Relaxed surfaces of MnTi2O6 (P42/mnm)

Miller indices refer to the conventional cell with roughly a = 4.5 Å, c = 8.8 Å. A slab's termination, or an adsorbate's site, needn't be the most stable one. Unless it was free, the lattice is the bulk crystal's, which may come from another functional.

A (110) slab (12 Mn, 72 O and 24 Ti atoms), relaxed in r2SCAN+U:
108
Lattice="8.8162 0 0 0 12.8209 0 0 0 23.6864" pbc="T T F"
O 1.375 3.199 6.114
O 4.424 3.205 6.143
O 7.447 3.203 6.121
O 1.369 9.609 6.11
O 7.441 9.613 6.129
O 4.414 9.615 6.15
O 2.89 5.19 7.146
O 2.89 11.6 7.149
Mn 4.401 0.003 7.226
O 0.013 1.242 7.208
O 2.889 1.223 7.156
O 5.902 1.199 7.168
Ti 5.988 3.208 7.164
O 0.011 5.169 7.205
O 5.903 5.214 7.167
Mn 4.4 6.413 7.227
O 2.889 7.634 7.159
O 5.901 7.609 7.175
O 0.012 7.652 7.209
Ti 5.97 9.618 7.152
O 0.01 11.579 7.206
O 5.902 11.624 7.173
Ti 3.092 3.206 7.334
Mn 8.807 3.205 7.34
Mn 8.813 9.615 7.344
Ti 3.075 9.617 7.357
Ti 7.325 0.002 7.519
Ti 1.474 6.408 7.535
Ti 7.325 6.412 7.519
Ti 1.474 12.818 7.535
O 1.432 3.209 8.634
O 7.392 3.206 8.599
O 1.433 9.619 8.63
O 7.39 9.616 8.611
O 4.4 3.208 8.684
O 4.401 9.618 8.686
O 4.389 -0.001 9.338
O 4.389 6.408 9.338
O 7.384 6.408 9.348
O 7.384 12.819 9.348
O 1.42 6.406 9.36
O 1.42 12.819 9.359
Ti 1.475 3.203 10.545
Ti 5.777 0.006 10.582
Mn 8.806 0 10.595
O 8.807 1.889 10.594
O 2.959 1.957 10.603
O 5.841 1.956 10.583
Mn 4.398 3.205 10.595
Ti 7.328 3.206 10.645
O 2.959 4.452 10.607
O 5.841 4.453 10.586
O 8.807 4.52 10.596
Ti 3.021 6.411 10.608
Ti 5.777 6.407 10.582
Mn 8.805 6.408 10.595
O 8.8 8.299 10.593
O 2.962 8.365 10.599
O 5.842 8.368 10.589
Ti 1.468 9.613 10.596
Mn 4.401 9.616 10.595
Ti 7.321 9.617 10.593
O 2.962 10.865 10.602
O 5.843 10.862 10.591
O 8.8 10.93 10.596
Ti 3.021 12.816 10.607
O 1.413 0.003 11.839
O 1.412 6.407 11.839
O 7.377 6.412 11.834
O 7.378 12.819 11.834
O 4.408 0.001 11.853
O 4.408 6.41 11.853
O 4.401 3.204 12.506
O 4.404 9.614 12.505
O 1.41 3.204 12.591
O 7.371 3.202 12.554
O 1.425 9.614 12.56
O 7.382 9.614 12.578
Ti 1.471 0.003 13.665
Ti 1.468 6.401 13.665
Ti 7.321 6.415 13.661
Ti 7.324 12.814 13.66
Mn 8.812 3.202 13.849
Ti 3.069 9.615 13.83
Mn 8.805 9.614 13.845
Ti 5.712 3.206 13.854
Mn 4.399 0.002 13.963
O 2.9 1.191 14.027
O 5.915 1.228 14.034
O 8.792 1.241 13.982
Ti 2.816 3.205 14.028
O 2.899 5.218 14.025
O 5.914 5.182 14.037
O 8.79 5.167 13.985
Mn 4.396 6.412 13.964
O 2.88 7.637 14.028
O 5.894 7.601 14.026
O 0.001 7.651 13.981
Ti 5.962 9.616 14.038
O 0.001 11.578 13.982
O 2.882 11.593 14.031
O 5.895 11.629 14.024
O 4.377 3.205 15.046
O 4.406 9.615 15.04
O 1.356 3.204 15.069
O 7.426 3.199 15.076
O 1.363 9.608 15.077
O 7.434 9.613 15.06

A (110) slab with H added as an adsorbate (1 H, 12 Mn, 72 O and 24 Ti atoms, net moment 1 μB), relaxed in r2SCAN+U with the first 36 atoms held:
109
Lattice="8.8162 0 0 0 12.8209 0 0 0 23.6864" pbc="T T F"
O 1.375 3.199 6.114
O 4.424 3.205 6.143
O 7.447 3.203 6.121
O 1.369 9.609 6.11
O 7.441 9.613 6.129
O 4.414 9.615 6.15
O 2.89 5.19 7.146
O 2.89 11.6 7.149
Mn 4.401 0.003 7.226
O 0.013 1.242 7.208
O 2.889 1.223 7.156
O 5.902 1.199 7.168
Ti 5.988 3.208 7.164
O 0.011 5.169 7.205
O 5.903 5.214 7.167
Mn 4.4 6.413 7.227
O 2.889 7.634 7.159
O 5.901 7.609 7.175
O 0.012 7.652 7.209
Ti 5.97 9.618 7.152
O 0.01 11.579 7.206
O 5.902 11.624 7.173
Ti 3.092 3.206 7.334
Mn 8.807 3.205 7.34
Mn 8.813 9.615 7.344
Ti 3.075 9.617 7.357
Ti 7.325 0.002 7.519
Ti 1.474 6.408 7.535
Ti 7.325 6.412 7.519
Ti 1.474 12.818 7.535
O 1.432 3.209 8.634
O 7.392 3.206 8.599
O 1.433 9.619 8.63
O 7.39 9.616 8.611
O 4.4 3.208 8.684
O 4.401 9.618 8.686
O 4.395 0.005 9.333
O 7.383 0.002 9.347
O 4.398 6.408 9.336
O 7.382 6.408 9.348
O 1.419 0.003 9.357
O 1.419 6.406 9.357
Ti 5.778 0.007 10.585
Mn 8.805 -0.001 10.593
O 8.798 1.892 10.598
O 2.964 1.959 10.605
O 5.845 1.962 10.595
Ti 1.478 3.204 10.573
Mn 4.401 3.209 10.598
Ti 7.331 3.208 10.606
O 2.962 4.455 10.603
O 5.846 4.453 10.592
O 8.8 4.519 10.597
Ti 3.025 6.415 10.594
Ti 5.779 6.411 10.59
Mn 8.804 6.412 10.593
O 8.802 8.299 10.592
O 2.964 8.367 10.595
O 5.845 8.369 10.592
Ti 1.469 9.615 10.594
Mn 4.402 9.618 10.594
Ti 7.321 9.62 10.593
O 2.964 10.866 10.593
O 5.845 10.863 10.587
O 8.802 10.932 10.591
Ti 3.023 12.817 10.596
O 1.416 0.001 11.83
O 1.415 6.409 11.829
O 4.402 6.415 11.848
O 7.382 6.411 11.836
O 4.405 12.814 11.844
O 7.378 12.816 11.83
O 4.402 3.219 12.518
O 4.406 9.622 12.502
O 1.432 3.203 12.584
O 7.382 3.214 12.581
O 1.433 9.619 12.558
O 7.393 9.619 12.576
Ti 1.474 6.412 13.65
Ti 1.472 0.026 13.654
Ti 7.323 0 13.658
Ti 7.323 6.415 13.664
Ti 3.052 3.211 13.837
Mn 8.791 3.207 13.84
Ti 3.076 9.629 13.831
Mn 8.815 9.624 13.843
Mn 4.403 12.816 13.948
O 2.915 1.215 13.986
O 5.901 1.201 14.012
O 8.807 1.248 13.952
Ti 5.946 3.208 14.044
O 0.005 5.175 13.998
O 2.905 5.211 14.032
O 5.9 5.219 14.022
Mn 4.402 6.427 13.954
O 2.885 7.645 14.028
O 5.906 7.617 14.017
O 0.013 7.657 13.979
Ti 5.974 9.621 14.035
O 0.012 11.587 13.98
O 2.881 11.602 14.041
O 5.903 11.621 14.017
O 4.412 9.618 15.039
O 1.402 3.157 15.114
O 4.396 3.209 15.051
O 7.43 3.213 15.066
O 1.368 9.614 15.079
O 7.448 9.62 15.057
H 1.25 3.759 15.849

A (110) slab with H added as an adsorbate (1 H, 12 Mn, 72 O and 24 Ti atoms, net moment 1 μB), relaxed in r2SCAN+U with the first 36 atoms held:
109
Lattice="8.8162 0 0 0 12.8209 0 0 0 23.6864" pbc="T T F"
O 1.375 3.199 6.114
O 4.424 3.205 6.143
O 7.447 3.203 6.121
O 1.369 9.609 6.11
O 7.441 9.613 6.129
O 4.414 9.615 6.15
O 2.89 5.19 7.146
O 2.89 11.6 7.149
Mn 4.401 0.003 7.226
O 0.013 1.242 7.208
O 2.889 1.223 7.156
O 5.902 1.199 7.168
Ti 5.988 3.208 7.164
O 0.011 5.169 7.205
O 5.903 5.214 7.167
Mn 4.4 6.413 7.227
O 2.889 7.634 7.159
O 5.901 7.609 7.175
O 0.012 7.652 7.209
Ti 5.97 9.618 7.152
O 0.01 11.579 7.206
O 5.902 11.624 7.173
Ti 3.092 3.206 7.334
Mn 8.807 3.205 7.34
Mn 8.813 9.615 7.344
Ti 3.075 9.617 7.357
Ti 7.325 0.002 7.519
Ti 1.474 6.408 7.535
Ti 7.325 6.412 7.519
Ti 1.474 12.818 7.535
O 1.432 3.209 8.634
O 7.392 3.206 8.599
O 1.433 9.619 8.63
O 7.39 9.616 8.611
O 4.4 3.208 8.684
O 4.401 9.618 8.686
O 4.384 6.41 9.336
O 7.387 6.411 9.348
O 4.385 12.81 9.336
O 7.386 12.809 9.346
O 1.419 6.409 9.36
O 1.42 12.809 9.359
Ti 1.474 3.2 10.547
Ti 1.473 9.611 10.548
Ti 5.777 0.003 10.577
Mn 8.806 0 10.598
O 8.806 1.886 10.585
O 2.957 1.954 10.599
O 5.84 1.954 10.573
Mn 4.398 3.202 10.595
Ti 7.325 3.204 10.648
O 2.957 4.45 10.609
O 5.84 4.451 10.584
O 8.806 4.521 10.598
Ti 3.019 6.407 10.611
Ti 5.778 6.406 10.576
Mn 8.806 6.408 10.602
O 8.804 8.302 10.597
O 2.954 8.364 10.615
O 5.845 8.365 10.596
Ti 7.318 9.614 10.571
O 2.954 10.86 10.628
O 5.846 10.86 10.608
O 8.804 10.923 10.608
Ti 3.02 12.816 10.612
Mn 4.4 9.612 10.658
O 1.41 0.005 11.841
O 4.412 0.013 11.845
O 7.377 0.003 11.83
O 1.411 6.412 11.846
O 4.412 6.405 11.847
O 7.375 6.413 11.836
O 4.4 3.19 12.504
O 4.404 9.599 12.543
O 1.404 3.192 12.588
O 7.367 3.191 12.552
O 1.424 9.597 12.577
O 7.359 9.597 12.572
Ti 1.469 6.404 13.677
Ti 7.321 6.413 13.665
Ti 1.471 12.811 13.671
Ti 7.324 12.81 13.659
Mn 8.807 3.195 13.847
Mn 4.397 -0.001 13.949
Ti 5.707 3.196 13.859
Mn 4.396 6.39 13.94
Ti 2.802 9.61 13.902
Ti 5.972 9.614 13.91
Mn 8.8 9.607 13.896
O 2.892 1.188 14.035
O 5.914 1.22 14.048
O 8.788 1.237 13.98
Ti 2.81 3.196 14.026
O 2.892 5.199 14.007
O 5.917 5.17 14.031
O 8.786 5.16 13.98
O 8.8 7.636 13.99
O 2.906 11.603 13.99
O 5.883 11.611 14
O 8.799 11.578 13.977
O 2.909 7.605 14.057
O 5.879 7.601 14.062
O 4.371 3.202 15.048
O 1.405 9.61 15.045
O 7.379 9.608 15.042
O 1.35 3.2 15.068
O 7.422 3.195 15.075
O 4.393 9.651 15.169
H 4.392 9.088 15.946

A (110) slab with H added as an adsorbate (1 H, 12 Mn, 72 O and 24 Ti atoms, net moment 1 μB), relaxed in r2SCAN+U with the first 36 atoms held:
109
Lattice="8.8162 0 0 0 12.8209 0 0 0 23.6864" pbc="T T F"
O 1.375 3.199 6.114
O 4.424 3.205 6.143
O 7.447 3.203 6.121
O 1.369 9.609 6.11
O 7.441 9.613 6.129
O 4.414 9.615 6.15
O 2.89 5.19 7.146
O 2.89 11.6 7.149
Mn 4.401 0.003 7.226
O 0.013 1.242 7.208
O 2.889 1.223 7.156
O 5.902 1.199 7.168
Ti 5.988 3.208 7.164
O 0.011 5.169 7.205
O 5.903 5.214 7.167
Mn 4.4 6.413 7.227
O 2.889 7.634 7.159
O 5.901 7.609 7.175
O 0.012 7.652 7.209
Ti 5.97 9.618 7.152
O 0.01 11.579 7.206
O 5.902 11.624 7.173
Ti 3.092 3.206 7.334
Mn 8.807 3.205 7.34
Mn 8.813 9.615 7.344
Ti 3.075 9.617 7.357
Ti 7.325 0.002 7.519
Ti 1.474 6.408 7.535
Ti 7.325 6.412 7.519
Ti 1.474 12.818 7.535
O 1.432 3.209 8.634
O 7.392 3.206 8.599
O 1.433 9.619 8.63
O 7.39 9.616 8.611
O 4.4 3.208 8.684
O 4.401 9.618 8.686
O 4.38 6.409 9.336
O 7.386 6.409 9.346
O 4.383 12.813 9.334
O 7.386 12.814 9.346
O 1.421 6.408 9.36
O 1.421 12.814 9.358
Ti 1.471 3.201 10.545
Ti 3.02 -0.001 10.611
Ti 5.776 0.003 10.573
Mn 8.807 -0.001 10.594
O 8.806 1.888 10.588
O 2.958 1.956 10.6
O 5.839 1.955 10.575
Mn 4.398 3.204 10.594
Ti 7.324 3.205 10.645
O 2.957 4.451 10.61
O 5.839 4.452 10.581
O 8.807 4.52 10.595
Ti 3.019 6.405 10.616
Ti 5.775 6.408 10.57
Mn 8.807 6.408 10.594
O 8.808 8.3 10.598
O 2.957 8.366 10.609
O 5.84 8.365 10.587
Ti 1.471 9.612 10.559
Mn 4.399 9.612 10.606
Ti 7.322 9.616 10.632
O 2.958 10.859 10.618
O 5.838 10.861 10.595
O 8.81 10.927 10.604
O 1.413 0.006 11.836
O 4.411 0.009 11.845
O 7.375 0 11.825
O 1.409 6.41 11.843
O 4.413 6.405 11.848
O 7.375 6.41 11.824
O 4.402 3.197 12.504
O 4.405 9.599 12.522
O 1.404 3.196 12.589
O 7.365 3.198 12.551
O 1.417 9.6 12.596
O 7.366 9.612 12.577
Ti 7.317 6.405 13.646
Ti 1.47 0.001 13.664
Ti 1.468 6.404 13.67
Ti 7.321 12.794 13.65
Mn 8.805 3.195 13.848
Mn 0.011 9.611 13.84
Mn 4.395 0.005 13.95
Ti 5.707 3.193 13.858
Ti 5.729 9.607 13.87
O 2.895 1.197 14.021
O 5.916 1.218 14.041
O 8.783 1.234 13.981
Ti 2.808 3.199 14.026
O 2.889 5.202 14.014
O 5.913 5.175 14.038
O 8.781 5.161 13.981
Mn 4.393 6.395 13.956
O 2.895 7.6 14.029
O 5.891 7.608 14.034
O 8.788 7.643 13.997
Ti 2.83 9.612 14.037
O 2.896 11.616 14.012
O 5.881 11.605 13.99
O 8.803 11.573 13.952
O 4.371 3.2 15.047
O 1.348 3.197 15.07
O 7.419 3.194 15.076
O 1.357 9.606 15.076
O 4.387 9.609 15.062
O 7.387 9.662 15.109
H 7.538 9.099 15.872

A (110) slab with H added as an adsorbate (1 H, 12 Mn, 72 O and 24 Ti atoms, net moment 1 μB), relaxed in r2SCAN+U with the first 36 atoms held:
109
Lattice="8.8162 0 0 0 12.8209 0 0 0 23.6864" pbc="T T F"
O 1.375 3.199 6.114
O 4.424 3.205 6.143
O 7.447 3.203 6.121
O 1.369 9.609 6.11
O 7.441 9.613 6.129
O 4.414 9.615 6.15
O 2.89 5.19 7.146
O 2.89 11.6 7.149
Mn 4.401 0.003 7.226
O 0.013 1.242 7.208
O 2.889 1.223 7.156
O 5.902 1.199 7.168
Ti 5.988 3.208 7.164
O 0.011 5.169 7.205
O 5.903 5.214 7.167
Mn 4.4 6.413 7.227
O 2.889 7.634 7.159
O 5.901 7.609 7.175
O 0.012 7.652 7.209
Ti 5.97 9.618 7.152
O 0.01 11.579 7.206
O 5.902 11.624 7.173
Ti 3.092 3.206 7.334
Mn 8.807 3.205 7.34
Mn 8.813 9.615 7.344
Ti 3.075 9.617 7.357
Ti 7.325 0.002 7.519
Ti 1.474 6.408 7.535
Ti 7.325 6.412 7.519
Ti 1.474 12.818 7.535
O 1.432 3.209 8.634
O 7.392 3.206 8.599
O 1.433 9.619 8.63
O 7.39 9.616 8.611
O 4.4 3.208 8.684
O 4.401 9.618 8.686
O 4.391 6.4 9.334
O 7.383 6.402 9.347
O 4.389 12.819 9.335
O 7.384 12.817 9.347
O 1.419 6.4 9.357
O 1.419 12.819 9.358
Ti 1.477 3.2 10.537
Ti 5.776 0.003 10.578
O 8.806 1.889 10.595
O 2.959 1.954 10.603
O 5.843 1.954 10.587
Mn 4.4 3.2 10.604
O 2.96 4.447 10.615
O 5.842 4.448 10.597
O 8.808 4.515 10.605
Ti 3.021 6.41 10.601
Ti 5.778 6.404 10.582
Mn 8.805 6.408 10.594
O 8.8 8.296 10.587
O 2.962 8.363 10.591
O 5.843 8.365 10.583
Ti 1.469 9.61 10.596
Mn 4.401 9.612 10.594
Ti 7.321 9.614 10.594
O 2.961 10.862 10.602
O 5.843 10.86 10.592
O 8.801 10.929 10.596
Ti 3.02 12.812 10.606
Mn 8.806 12.818 10.593
Ti 7.33 3.204 10.655
O 1.412 0.003 11.838
O 1.415 6.412 11.831
O 4.404 6.417 11.845
O 7.378 6.413 11.829
O 4.406 12.816 11.848
O 7.378 12.819 11.828
O 4.405 3.184 12.522
O 4.405 9.604 12.503
O 1.422 3.186 12.6
O 7.373 3.197 12.576
O 1.425 9.603 12.557
O 7.384 9.604 12.577
Ti 1.468 6.401 13.658
Ti 7.319 6.387 13.657
Ti 1.469 12.818 13.664
Ti 7.318 12.806 13.651
Mn 0.018 3.198 13.842
Ti 3.071 9.606 13.829
Mn 8.806 9.604 13.845
Ti 5.727 3.192 13.875
O 2.901 1.18 14.038
O 5.897 1.2 14.033
O 8.794 1.231 13.998
Ti 2.83 3.197 14.034
O 2.899 5.209 14.021
O 5.887 5.183 13.982
O 8.808 5.159 13.952
Mn 4.395 6.411 13.95
O -0.001 7.642 13.981
O 2.881 7.634 14.03
O 5.902 7.593 14.032
Ti 5.967 9.6 14.039
O 0 11.569 13.978
O 2.876 11.58 14.027
O 5.899 11.611 14.016
Mn 4.396 12.802 13.956
O 4.408 9.609 15.039
O 1.361 3.192 15.079
O 4.389 3.196 15.064
O 7.391 3.248 15.111
O 1.364 9.601 15.077
O 7.437 9.607 15.063
H 7.536 2.66 15.858

A (110) slab (12 Mn, 72 O and 24 Ti atoms), relaxed in r2SCAN+U with the first 36 atoms held:
108
Lattice="8.8162 0 0 0 12.8209 0 0 0 23.6864" pbc="T T F"
O 1.375 3.199 6.114
O 4.424 3.205 6.143
O 7.447 3.203 6.121
O 1.369 9.609 6.11
O 7.441 9.613 6.129
O 4.414 9.615 6.15
O 2.89 5.19 7.146
O 2.89 11.6 7.149
Mn 4.401 0.003 7.226
O 0.013 1.242 7.208
O 2.889 1.223 7.156
O 5.902 1.199 7.168
Ti 5.988 3.208 7.164
O 0.011 5.169 7.205
O 5.903 5.214 7.167
Mn 4.4 6.413 7.227
O 2.889 7.634 7.159
O 5.901 7.609 7.175
O 0.012 7.652 7.209
Ti 5.97 9.618 7.152
O 0.01 11.579 7.206
O 5.902 11.624 7.173
Ti 3.092 3.206 7.334
Mn 8.807 3.205 7.34
Mn 8.813 9.615 7.344
Ti 3.075 9.617 7.357
Ti 7.325 0.002 7.519
Ti 1.474 6.408 7.535
Ti 7.325 6.412 7.519
Ti 1.474 12.818 7.535
O 1.432 3.209 8.634
O 7.392 3.206 8.599
O 1.433 9.619 8.63
O 7.39 9.616 8.611
O 4.4 3.208 8.684
O 4.401 9.618 8.686
O 4.381 6.408 9.338
O 7.387 6.408 9.347
O 4.381 12.819 9.338
O 7.387 12.819 9.347
O 1.422 6.407 9.361
O 1.422 12.818 9.36
Ti 1.471 3.203 10.545
Ti 3.02 0 10.617
Ti 5.776 0.001 10.573
Mn 8.807 0 10.595
O 8.807 1.889 10.593
O 2.957 1.956 10.607
O 5.839 1.956 10.579
Mn 4.399 3.205 10.595
Ti 7.324 3.206 10.645
O 2.957 4.452 10.611
O 5.839 4.453 10.582
O 8.807 4.52 10.596
Ti 3.02 6.407 10.618
Ti 5.776 6.412 10.573
Mn 8.807 6.409 10.595
O 8.809 8.299 10.594
O 2.956 8.367 10.607
O 5.838 8.366 10.581
Ti 1.469 9.613 10.565
Mn 4.397 9.616 10.598
Ti 7.322 9.616 10.626
O 2.956 10.862 10.61
O 5.838 10.864 10.585
O 8.809 10.93 10.597
O 1.41 0 11.845
O 7.375 0 11.829
O 1.41 6.41 11.845
O 7.375 6.409 11.829
O 4.415 0.001 11.852
O 4.415 6.411 11.853
O 4.401 3.203 12.505
O 4.4 9.614 12.506
O 1.404 3.202 12.592
O 7.364 3.202 12.555
O 1.405 9.613 12.588
O 7.364 9.612 12.555
Ti 7.322 0 13.653
Ti 1.471 6.406 13.673
Ti 7.322 6.41 13.654
Ti 1.47 12.817 13.673
Mn 8.805 3.202 13.849
Mn 8.802 9.612 13.847
Ti 5.705 3.206 13.858
Ti 5.711 9.617 13.851
Mn 4.396 0.002 13.964
O 2.893 1.196 14.023
O 5.907 1.222 14.038
O 8.785 1.24 13.983
Ti 2.808 3.204 14.027
O 2.895 5.21 14.018
O 5.907 5.189 14.042
O 8.782 5.167 13.985
Mn 4.396 6.413 13.965
O 2.893 7.606 14.021
O 5.907 7.632 14.038
O 8.785 7.651 13.982
Ti 2.813 9.615 14.032
O 2.895 11.621 14.016
O 5.907 11.599 14.04
O 8.782 11.577 13.983
O 4.371 3.203 15.047
O 4.375 9.614 15.045
O 1.349 3.204 15.069
O 7.42 3.198 15.076
O 1.351 9.615 15.067
O 7.422 9.61 15.077
